Relaxed surfaces of ZrNi2Si2 (I4/mmm)

Miller indices refer to the conventional cell with roughly a = 3.7 Å, c = 9.8 Å. A slab's termination, or an adsorbate's site, needn't be the most stable one. Unless it was free, the lattice is the bulk crystal's, which may come from another functional.

A (103) slab with O added as an adsorbate (Ni12OSi12Zr6), relaxed in RPBE with the first 16 atoms held:
31
Lattice="7.5948 0 0 -1.8987 7.5095 0 0 0 21.1864" pbc="T T F"
Si 0 6.662 6.45
Si 3.798 6.662 6.45
Ni 1.899 1.492 6.544
Ni 5.696 1.492 6.544
Si 0 2.531 7.029
Si 3.797 2.531 7.029
Zr 1.899 4.669 7.058
Zr 5.696 4.669 7.058
Ni 0 0.087 7.421
Ni 3.797 0.087 7.421
Ni 0 6.24 8.738
Ni 3.798 6.24 8.738
Si 0 3.909 9.004
Si 3.797 3.909 9.004
Zr 1.899 1.749 9.343
Zr 5.696 1.749 9.343
Si 1.898 7.073 9.663
Si 5.695 7.083 9.694
Ni 1.898 4.743 9.956
Ni 5.699 4.778 9.966
Ni -0.006 3.365 11.255
Ni 3.814 3.427 11.264
Si 3.807 1.075 11.507
Si -0.011 0.924 11.682
Zr 0.1 6.345 11.698
Zr 3.692 6.337 11.701
Ni 5.701 2.006 12.149
Ni 1.898 1.907 12.223
Si 1.89 4.159 12.203
Si 5.714 4.369 12.254
O 1.892 5.677 12.976

A (103) slab with CO added as an adsorbate (CNi12OSi12Zr6), relaxed in RPBE with the first 16 atoms held:
32
Lattice="7.5948 0 0 -1.8987 7.5095 0 0 0 21.1864" pbc="T T F"
Si 0 6.662 6.45
Si 3.798 6.662 6.45
Ni 1.899 1.492 6.544
Ni 5.696 1.492 6.544
Si 0 2.531 7.029
Si 3.797 2.531 7.029
Zr 1.899 4.669 7.058
Zr 5.696 4.669 7.058
Ni 0 0.087 7.421
Ni 3.797 0.087 7.421
Ni 0 6.24 8.738
Ni 3.798 6.24 8.738
Si 0 3.909 9.004
Si 3.797 3.909 9.004
Zr 1.899 1.749 9.343
Zr 5.696 1.749 9.343
Si 1.902 7.09 9.679
Si 5.692 7.093 9.678
Ni 1.9 4.761 9.946
Ni 5.695 4.763 9.946
Ni -0.026 3.398 11.25
Ni 3.823 3.395 11.25
Si -0.033 1.001 11.608
Si 3.831 0.998 11.609
Zr -0.003 6.35 11.619
Zr 3.798 6.331 11.631
Ni 1.899 1.996 12.09
Si 1.896 4.327 12.228
Si 5.698 4.335 12.242
Ni 5.696 1.975 12.469
C 5.698 1.818 14.247
O 5.698 1.702 15.399
